Relaxed structures: Fm-3m CoSi2(110) on Pbcn W2C(010)

5 cells of CoSi2(110) on 4 of W2C(010), with [001] along [001]; the film is strained by +0.3% and −2.1% in the plane and +1.0% along its normal. The learned potential PET-MAD placed the film on the substrate, for up to three pairs of terminations. DFT then relaxed up to 6 Å on each side of the interface, with the rest of the substrate held and the rest of the film rigid, and the same atoms of each slab alone.

The interface (32 C, 35 Co, 70 Si and 64 W atoms), relaxed in r2SCAN+rVV10:
201
Lattice="0 5.1941 0 -18.8192 0 0 0 0 38.4" pbc="T T F"
C -16.471 1.294 7.216
C -11.766 1.294 7.216
C -7.061 1.294 7.216
C -2.356 1.294 7.216
W -15.214 2.858 7.558
W -10.509 2.858 7.558
W -5.804 2.858 7.558
W -1.1 2.858 7.558
W -17.721 4.918 7.56
W -13.016 4.918 7.56
W -8.311 4.918 7.56
W -3.607 4.918 7.56
W -15.199 0.4 8.78
W -10.494 0.4 8.78
W -5.789 0.4 8.78
W -1.085 0.4 8.78
W -17.732 2.187 8.781
W -13.027 2.187 8.781
W -8.322 2.187 8.781
W -3.617 2.187 8.781
C -16.465 3.89 8.789
C -11.76 3.89 8.789
C -7.056 3.89 8.789
C -2.351 3.89 8.789
C -14.114 1.295 10.371
C -9.409 1.295 10.371
C -4.705 1.295 10.371
C 0 1.295 10.371
W -15.332 3.035 10.376
W -10.627 3.035 10.376
W -5.922 3.035 10.376
W -1.218 3.035 10.376
W -17.603 4.747 10.373
W -12.899 4.747 10.373
W -8.194 4.747 10.373
W -3.489 4.747 10.373
C -14.114 3.893 11.847
C -9.409 3.893 11.847
C -4.705 3.893 11.847
C 0 3.893 11.847
W -15.331 0.425 11.851
W -10.626 0.425 11.851
W -5.921 0.425 11.851
W -1.216 0.425 11.851
W -17.605 2.166 11.851
W -12.9 2.166 11.851
W -8.195 2.166 11.851
W -3.49 2.166 11.851
C -16.451 1.295 13.408
C -11.76 1.307 13.402
C -7.06 1.296 13.4
C -2.348 1.292 13.402
W -15.244 3.026 13.406
W -10.549 3.039 13.406
W -5.841 3.017 13.39
W -1.136 3.018 13.392
W -17.682 4.773 13.405
W -12.997 4.787 13.416
W -8.272 4.768 13.39
W -3.561 4.756 13.396
W -5.825 0.417 14.843
W -17.684 2.184 14.835
W -15.262 0.429 14.925
W -10.558 0.448 14.879
W -1.133 0.434 14.886
W -3.579 2.149 14.85
W -12.992 2.18 14.866
W -8.274 2.174 14.868
C -16.465 3.898 14.899
C -11.779 3.919 14.881
C -7.046 3.888 14.874
C -2.358 3.892 14.884
W -5.909 2.975 16.408
W -1.187 3.015 16.387
W -10.598 3.09 16.397
W -17.614 4.775 16.446
W -12.916 4.793 16.424
W -8.193 4.816 16.387
C -4.727 1.233 16.471
C -18.801 1.303 16.471
C -14.14 1.296 16.489
C -9.427 1.336 16.477
W -15.298 3.044 16.452
W -3.502 4.7 16.46
W -3.4 2.166 17.718
W -17.512 2.308 17.733
W -5.967 0.215 17.768
W -1.259 0.331 17.796
W -12.845 2.304 17.758
W -8.147 2.347 17.824
W -15.385 0.333 17.903
W -10.603 0.437 17.866
C -9.395 3.979 17.945
C -4.674 3.806 18.13
C -14.102 3.911 18.085
C -0.069 3.859 18.081
Co -15.104 2.698 19.439
Co -11.398 2.508 19.824
Co -18.8 2.64 19.809
Si -13.343 1.206 19.917
Si -16.897 1.262 19.921
Si -1.99 1.439 19.945
Co -3.855 2.814 19.911
Si -13.166 3.884 19.913
Si -9.539 3.893 19.898
Si -16.891 3.984 19.912
Si -1.868 4.042 19.927
Si -9.454 1.333 19.987
Si -5.669 1.402 19.994
Co -7.535 2.659 20.039
Si -5.756 4.052 19.974
Si -15.107 3.87 21.729
Co -13.24 5.192 21.722
Co -16.985 0.041 21.757
Co -1.921 0.114 21.8
Si -15.107 1.343 21.784
Si -11.341 1.313 21.803
Si -3.799 1.434 21.802
Si -0.038 1.391 21.796
Si -11.334 3.87 21.785
Si -0.063 3.941 21.77
Si -3.795 4.015 21.849
Co -9.443 5.191 21.77
Co -5.664 0.109 21.855
Si -7.578 1.342 21.874
Si -7.533 3.972 21.894
Co -15.098 2.631 23.643
Si -16.992 1.332 23.692
Si -13.222 1.307 23.68
Si -9.462 1.324 23.681
Si -5.676 1.38 23.733
Si -1.915 1.37 23.707
Co -11.35 2.618 23.68
Co -7.585 2.642 23.728
Co -3.789 2.673 23.709
Co -0.03 2.664 23.678
Si -13.218 3.942 23.688
Si -9.472 3.932 23.697
Si -16.974 3.958 23.687
Si -5.688 3.957 23.71
Si -1.908 3.975 23.679
Co -16.981 0.049 25.588
Co -13.217 0.049 25.588
Co -9.453 0.049 25.588
Co -5.689 0.049 25.588
Co -1.925 0.049 25.588
Si -15.099 1.352 25.588
Si -11.335 1.352 25.588
Si -7.571 1.352 25.588
Si -3.807 1.352 25.588
Si -0.043 1.352 25.588
Si -15.099 3.94 25.588
Si -11.335 3.94 25.588
Si -7.571 3.94 25.588
Si -3.807 3.94 25.588
Si -0.043 3.94 25.588
Si -16.981 1.352 27.451
Si -13.217 1.352 27.451
Si -9.453 1.352 27.451
Si -5.689 1.352 27.451
Si -1.925 1.352 27.451
Co -15.101 2.647 27.498
Co -11.337 2.647 27.498
Co -7.573 2.647 27.498
Co -3.809 2.647 27.498
Co -0.045 2.647 27.498
Si -16.981 3.945 27.451
Si -13.217 3.945 27.451
Si -9.453 3.945 27.451
Si -5.689 3.945 27.451
Si -1.925 3.945 27.451
Co -16.982 0.052 29.322
Co -13.218 0.052 29.322
Co -9.454 0.052 29.322
Co -5.691 0.052 29.322
Co -1.927 0.052 29.322
Si -15.099 1.362 29.39
Si -11.335 1.362 29.39
Si -7.572 1.362 29.39
Si -3.808 1.362 29.39
Si -0.044 1.362 29.39
Si -15.099 3.937 29.389
Si -11.335 3.937 29.389
Si -7.571 3.937 29.389
Si -3.807 3.937 29.389
Si -0.043 3.937 29.389
Si -16.985 1.358 31.193
Si -13.221 1.358 31.193
Si -9.457 1.358 31.193
Si -5.693 1.358 31.193
Si -1.929 1.358 31.193
Co -15.104 2.65 31.25
Co -11.34 2.65 31.25
Co -7.577 2.65 31.25
Co -3.813 2.65 31.25
Co -0.049 2.65 31.25
Si -16.984 3.94 31.19
Si -13.22 3.94 31.19
Si -9.457 3.94 31.19
Si -5.693 3.94 31.19
Si -1.929 3.94 31.19

The strained slab of Fm-3m CoSi2(110) alone (35 Co and 70 Si atoms), relaxed in r2SCAN+rVV10:
105
Lattice="0 5.1941 0 -18.8192 0 0 0 0 25.6" pbc="T T F"
Co -15.119 2.692 7.091
Co -11.355 2.692 7.091
Co -7.591 2.692 7.091
Co -3.827 2.692 7.091
Co -0.063 2.692 7.091
Si -17.001 1.38 7.175
Si -13.237 1.381 7.175
Si -9.473 1.38 7.175
Si -5.709 1.381 7.175
Si -1.945 1.38 7.175
Si -17.001 4.004 7.175
Si -13.237 4.004 7.175
Si -9.473 4.004 7.175
Si -5.709 4.004 7.175
Si -1.945 4.004 7.175
Co -17.001 0.095 9.043
Co -13.237 0.095 9.043
Co -9.473 0.095 9.043
Co -5.709 0.095 9.043
Co -1.945 0.095 9.043
Si -15.119 1.411 8.988
Si -11.355 1.411 8.988
Si -7.591 1.411 8.988
Si -3.827 1.411 8.988
Si -0.063 1.411 8.988
Si -15.119 3.973 8.988
Si -11.355 3.973 8.988
Si -7.591 3.973 8.988
Si -3.827 3.973 8.988
Si -0.063 3.973 8.988
Si -17 1.394 10.915
Si -13.237 1.394 10.915
Si -9.473 1.394 10.915
Si -5.709 1.394 10.915
Si -1.945 1.394 10.915
Co -15.118 2.692 10.895
Co -11.355 2.692 10.895
Co -7.591 2.692 10.895
Co -3.827 2.692 10.895
Co -0.063 2.692 10.895
Si -17 3.991 10.915
Si -13.237 3.991 10.915
Si -9.473 3.991 10.915
Si -5.709 3.991 10.915
Si -1.945 3.991 10.915
Co -17 0.095 12.8
Co -13.236 0.095 12.8
Co -9.473 0.095 12.8
Co -5.709 0.095 12.8
Co -1.945 0.095 12.8
Si -15.118 1.398 12.799
Si -11.354 1.398 12.799
Si -7.591 1.398 12.799
Si -3.827 1.398 12.799
Si -0.063 1.398 12.799
Si -15.118 3.985 12.8
Si -11.354 3.985 12.8
Si -7.59 3.985 12.8
Si -3.827 3.985 12.8
Si -0.063 3.985 12.8
Si -17 1.397 14.662
Si -13.236 1.397 14.662
Si -9.473 1.397 14.662
Si -5.709 1.397 14.662
Si -1.945 1.397 14.662
Co -15.12 2.693 14.71
Co -11.356 2.693 14.71
Co -7.592 2.693 14.71
Co -3.828 2.693 14.71
Co -0.065 2.693 14.71
Si -17 3.991 14.663
Si -13.236 3.991 14.663
Si -9.473 3.991 14.663
Si -5.709 3.991 14.663
Si -1.945 3.991 14.663
Co -17.002 0.097 16.533
Co -13.238 0.097 16.533
Co -9.474 0.097 16.533
Co -5.71 0.097 16.533
Co -1.946 0.097 16.533
Si -15.119 1.408 16.602
Si -11.355 1.408 16.602
Si -7.591 1.408 16.602
Si -3.827 1.408 16.602
Si -0.063 1.408 16.602
Si -15.118 3.983 16.601
Si -11.354 3.983 16.601
Si -7.59 3.983 16.601
Si -3.827 3.983 16.601
Si -0.063 3.983 16.601
Si -17.004 1.403 18.405
Si -13.24 1.403 18.405
Si -9.476 1.403 18.405
Si -5.713 1.403 18.405
Si -1.949 1.403 18.405
Si -17.004 3.986 18.401
Si -13.24 3.986 18.401
Si -9.476 3.986 18.401
Si -5.712 3.986 18.401
Si -1.948 3.986 18.401
Co -15.124 2.696 18.461
Co -11.36 2.696 18.461
Co -7.596 2.696 18.461
Co -3.832 2.696 18.461
Co -0.068 2.696 18.461

The interface (32 C, 35 Co, 70 Si and 64 W atoms), relaxed in r2SCAN+rVV10:
201
Lattice="0 5.1941 0 -18.8192 0 0 0 0 38.4" pbc="T T F"
C -16.471 3.896 7.197
C -11.767 3.896 7.197
C -7.062 3.896 7.197
C -2.357 3.896 7.197
W -15.475 0.396 7.484
W -10.771 0.396 7.484
W -6.066 0.396 7.484
W -1.361 0.396 7.484
W -17.45 2.192 7.487
W -12.745 2.192 7.487
W -8.04 2.192 7.487
W -3.335 2.192 7.487
C -14.115 1.294 8.824
C -9.411 1.294 8.824
C -4.706 1.294 8.824
C -0.001 1.294 8.824
W -15.307 3.009 8.831
W -10.602 3.009 8.831
W -5.897 3.009 8.831
W -1.192 3.009 8.831
W -17.625 4.775 8.833
W -12.921 4.775 8.833
W -8.216 4.775 8.833
W -3.511 4.775 8.833
C -14.115 3.893 10.34
C -9.41 3.893 10.34
C -4.705 3.893 10.34
C 0 3.893 10.34
W -15.319 0.425 10.353
W -10.614 0.425 10.353
W -5.91 0.425 10.353
W -1.205 0.425 10.353
W -17.616 2.167 10.351
W -12.911 2.167 10.351
W -8.207 2.167 10.351
W -3.502 2.167 10.351
C -16.467 1.299 11.891
C -11.762 1.299 11.891
C -7.057 1.299 11.891
C -2.352 1.299 11.891
W -15.254 3.02 11.864
W -10.549 3.02 11.864
W -5.844 3.02 11.864
W -1.139 3.02 11.864
W -17.681 4.77 11.867
W -12.976 4.77 11.867
W -8.271 4.77 11.867
W -3.566 4.77 11.867
C -16.471 3.894 13.35
W -15.277 0.417 13.385
W -10.566 0.428 13.376
W -5.864 0.417 13.382
W -1.163 0.416 13.381
W -17.66 2.171 13.383
W -12.965 2.188 13.376
W -8.249 2.18 13.383
W -3.556 2.169 13.383
C -11.757 3.9 13.35
C -7.042 3.89 13.357
C -2.35 3.884 13.354
C -18.812 1.281 14.892
C -14.126 1.31 14.904
C -9.401 1.314 14.899
C -4.719 1.285 14.916
W -15.31 3.028 14.894
W -10.621 3.025 14.915
W -5.935 2.981 14.949
W -1.208 2.985 14.915
W -17.613 4.757 14.915
W -12.928 4.791 14.879
W -8.197 4.793 14.893
W -3.507 4.759 14.89
W -1.2 0.397 16.35
W -15.337 0.409 16.382
W -10.589 0.452 16.378
W -17.646 2.117 16.428
W -12.9 2.222 16.352
W -8.196 2.199 16.388
W -3.517 2.158 16.405
C -4.747 3.849 16.417
C -0.032 3.849 16.432
C -9.417 3.901 16.405
W -5.877 0.414 16.464
C -14.098 3.923 16.466
W -15.403 2.945 17.811
W -17.525 4.692 17.817
W -12.814 4.847 17.844
W -8.171 4.819 17.809
W -3.481 4.821 17.771
W -1.274 3.017 17.906
W -10.685 3.103 17.876
C -11.751 1.379 17.956
W -5.904 2.982 17.954
C -7.051 1.313 18.095
C -2.288 1.269 18.069
C -16.522 1.255 18.155
Co -6.046 0.09 19.501
Co -9.752 5.111 19.813
Co -2.334 0.056 19.864
Si -11.664 1.274 19.908
Si -7.987 1.293 19.913
Si -4.269 1.379 19.935
Si -15.338 1.497 19.92
Si -0.512 1.522 19.922
Si -4.266 3.852 19.926
Co -13.649 0.007 20.009
Co -17.34 0.386 19.987
Si -7.826 3.802 19.983
Si -11.705 3.933 20.05
Si -15.598 4.076 20.017
Si -0.318 4.134 19.972
Si -6.058 1.269 21.746
Si -9.836 1.262 21.792
Si -2.28 1.37 21.799
Co -11.727 2.578 21.789
Co -7.932 2.581 21.759
Co -4.185 2.648 21.78
Co -15.523 2.716 21.841
Co -0.425 2.762 21.82
Si -9.826 3.906 21.817
Si -6.063 3.939 21.814
Si -2.327 4.009 21.829
Si -17.376 4.09 21.831
Si -13.644 1.357 21.87
Si -13.591 3.928 21.882
Si -17.397 1.467 21.954
Co -13.597 0.042 23.731
Co -9.831 0.018 23.696
Co -6.078 0.038 23.669
Co -17.383 0.093 23.749
Co -2.326 0.081 23.705
Si -11.709 1.331 23.718
Si -7.962 1.341 23.713
Si -15.475 1.374 23.723
Si -4.206 1.368 23.706
Si -0.457 1.398 23.703
Si -11.717 3.916 23.699
Si -7.954 3.903 23.704
Si -4.184 3.938 23.715
Si -15.506 3.978 23.75
Si -0.441 3.99 23.743
Si -17.371 1.348 25.61
Si -13.607 1.348 25.61
Si -9.843 1.348 25.61
Si -6.08 1.348 25.61
Si -2.316 1.348 25.61
Co -15.489 2.652 25.611
Co -11.725 2.652 25.611
Co -7.962 2.652 25.611
Co -4.198 2.652 25.611
Co -0.434 2.652 25.611
Si -17.371 3.955 25.61
Si -13.607 3.955 25.61
Si -9.844 3.955 25.61
Si -6.08 3.955 25.61
Si -2.316 3.955 25.61
Co -17.373 0.056 27.521
Co -13.609 0.056 27.521
Co -9.845 0.056 27.521
Co -6.081 0.056 27.521
Co -2.317 0.056 27.521
Si -15.489 1.353 27.474
Si -11.726 1.353 27.474
Si -7.962 1.353 27.474
Si -4.198 1.353 27.474
Si -0.434 1.353 27.474
Si -15.489 3.954 27.473
Si -11.725 3.954 27.473
Si -7.962 3.954 27.473
Si -4.198 3.954 27.473
Si -0.434 3.954 27.473
Co -15.491 2.654 29.344
Co -11.727 2.654 29.344
Co -7.963 2.654 29.344
Co -4.199 2.654 29.344
Co -0.435 2.654 29.344
Si -17.371 1.345 29.412
Si -13.607 1.345 29.412
Si -9.843 1.345 29.412
Si -6.08 1.345 29.412
Si -2.316 1.345 29.412
Si -17.372 3.964 29.413
Si -13.608 3.964 29.413
Si -9.844 3.964 29.413
Si -6.08 3.964 29.413
Si -2.316 3.964 29.413
Si -15.493 1.349 31.212
Si -11.729 1.349 31.212
Si -7.965 1.349 31.212
Si -4.201 1.349 31.212
Si -0.437 1.349 31.212
Si -15.493 3.96 31.216
Si -11.729 3.96 31.216
Si -7.965 3.96 31.216
Si -4.202 3.96 31.216
Si -0.438 3.96 31.216
Co -17.377 0.058 31.272
Co -13.613 0.058 31.272
Co -9.849 0.058 31.272
Co -6.085 0.058 31.272
Co -2.321 0.058 31.272
